Relaxed surfaces of Ru3Al2Mo5 (P4/mmm)

Miller indices refer to the conventional cell with roughly a = 3.1 Å, c = 15.3 Å. A slab's termination, or an adsorbate's site, needn't be the most stable one. Unless it was free, the lattice is the bulk crystal's, which may come from another functional.

A (001) slab (2 Al, 5 Mo and 3 Ru atoms), relaxed in r2SCAN with the first 4 atoms held:
10
Lattice="3.0908 0 0 0 3.0908 0 0 0 28.2738" pbc="T T F"
Ru 0 0 11.638
Mo 1.545 1.545 13.125
Mo 0 0 14.727
Mo 1.545 1.545 16.311
Al 1.545 1.545 7.409
Ru 0 0 8.604
Al 1.545 1.545 10.092
Mo 0 0 17.885
Mo 1.545 1.545 19.53
Ru 0 0 20.802

A (110) slab (10 Al, 25 Mo and 15 Ru atoms), relaxed in r2SCAN:
50
Lattice="4.371 0 0 0 15.2802 0 0 0 23.322" pbc="T T F"
Al 0 1.415 7.344
Mo 0 4.403 7.317
Mo 2.185 6.043 7.282
Mo 0 7.64 7.282
Mo 2.185 9.237 7.282
Mo 0 10.877 7.317
Al 0 13.866 7.344
Ru 2.185 0 7.426
Ru 2.185 2.959 7.494
Ru 2.185 12.321 7.494
Mo 2.185 4.473 9.425
Mo 0 6.065 9.4
Mo 2.185 7.64 9.402
Mo 0 9.215 9.4
Mo 2.185 10.807 9.425
Ru 0 0 9.541
Al 2.185 1.384 9.54
Ru 0 2.991 9.535
Ru 0 12.289 9.535
Al 2.185 13.897 9.54
Ru 2.185 0 11.661
Al 0 1.395 11.661
Ru 2.185 3.002 11.661
Mo 0 4.491 11.661
Mo 2.185 6.072 11.661
Mo 0 7.64 11.661
Mo 2.185 9.208 11.661
Mo 0 10.789 11.661
Ru 2.185 12.278 11.661
Al 0 13.885 11.661
Ru 0 0 13.781
Al 2.185 1.384 13.782
Ru 0 2.991 13.787
Ru 0 12.289 13.787
Al 2.185 13.897 13.782
Mo 2.185 4.473 13.897
Mo 0 6.065 13.922
Mo 2.185 7.64 13.92
Mo 0 9.215 13.922
Mo 2.185 10.807 13.897
Ru 2.185 2.959 15.828
Ru 2.185 12.321 15.828
Ru 2.185 0 15.896
Al 0 1.415 15.978
Mo 0 4.403 16.005
Mo 2.185 6.043 16.04
Mo 0 7.64 16.04
Mo 2.185 9.237 16.04
Mo 0 10.877 16.005
Al 0 13.866 15.978

A (105) slab (10 Al, 25 Mo and 15 Ru atoms), relaxed in r2SCAN:
50
Lattice="3.0908 0 0 0 21.7326 0 0 0 23.4816" pbc="T T F"
Mo 1.545 4.246 7.336
Mo 0 6.362 7.269
Mo 1.545 8.698 7.345
Mo 0 10.975 7.311
Mo 1.545 13.204 7.483
Al 1.545 21.512 7.496
Ru 0 1.976 7.569
Ru 0 15.179 7.617
Ru 0 19.501 7.635
Al 1.545 17.396 7.66
Mo 1.545 6.446 9.45
Mo 0 8.672 9.412
Mo 1.545 10.922 9.421
Mo 0 4.208 9.47
Mo 1.545 1.95 9.567
Ru 0 13.064 9.569
Al 1.545 19.376 9.644
Al 1.545 15.279 9.693
Ru 0 17.344 9.728
Ru 0 21.534 9.715
Mo 1.545 8.731 11.628
Ru 0 10.867 11.637
Mo 1.545 4.273 11.741
Mo 0 6.481 11.679
Al 1.545 13.068 11.74
Ru 0 15.139 11.741
Al 1.545 17.21 11.741
Mo 0 2.065 11.803
Ru 0 19.411 11.844
Mo 1.545 21.547 11.853
Ru 0 8.745 13.767
Al 1.545 10.902 13.837
Ru 0 12.934 13.754
Al 1.545 14.999 13.789
Mo 1.545 6.596 13.914
Ru 0 17.214 13.912
Mo 1.545 2.099 14.032
Mo 0 4.338 14.011
Mo 1.545 19.357 14.06
Mo 0 21.607 14.07
Ru 0 10.777 15.846
Al 1.545 12.883 15.822
Ru 0 6.57 15.912
Ru 0 15.099 15.865
Al 1.545 8.766 15.986
Mo 1.545 17.074 15.999
Mo 1.545 4.3 16.146
Mo 1.545 21.581 16.136
Mo 0 2.183 16.212
Mo 0 19.303 16.171

A (111) slab (10 Al, 25 Mo and 15 Ru atoms), relaxed in r2SCAN with the first 19 atoms held:
50
Lattice="4.371 0 0 2.1855 15.4357 0 0 0 25.1705" pbc="T T F"
Mo 4.371 3.481 10.715
Mo 2.185 5.067 10.942
Mo 4.371 6.635 11.166
Mo 2.185 8.203 11.39
Mo 4.371 9.789 11.617
Ru 2.185 11.26 11.827
Al 4.371 12.831 12.052
Ru 2.185 14.198 12.248
Al 2.185 0.129 12.443
Ru 4.371 1.7 12.668
Mo 2.185 3.171 12.878
Mo 4.371 4.758 13.105
Mo 2.185 6.325 13.329
Mo 4.371 7.893 13.554
Mo 2.185 9.48 13.78
Ru 4.371 10.951 13.991
Al 2.185 12.521 14.216
Ru 4.371 13.889 14.411
Al 2.185 15.256 14.607
Mo 4.371 10.713 7.462
Al 4.371 13.5 7.748
Ru 2.185 11.943 7.801
Ru 2.185 14.817 8.057
Al 2.185 0.814 8.161
Ru 4.371 2.303 8.559
Mo 2.185 3.754 8.632
Mo 4.371 5.411 8.835
Mo 2.185 6.952 9.056
Mo 4.371 8.544 9.153
Mo 2.185 10.043 9.4
Ru 4.371 11.591 9.733
Al 2.185 13.154 9.992
Ru 4.371 14.514 10.143
Al 4.371 0.437 10.346
Ru 2.185 2.018 10.57
Ru 2.185 1.405 14.793
Mo 4.371 2.845 15.09
Mo 2.185 4.439 15.334
Mo 4.371 6.018 15.553
Mo 2.185 7.586 15.813
Mo 4.371 9.131 16.008
Ru 2.185 10.606 15.969
Al 4.371 12.155 16.341
Ru 2.185 13.58 16.501
Ru 4.371 1.088 16.817
Al 4.371 14.982 16.766
Mo 2.185 2.457 17.203
Mo 4.371 4.051 17.391
Mo 2.185 5.588 17.596
Mo 4.371 7.138 17.763
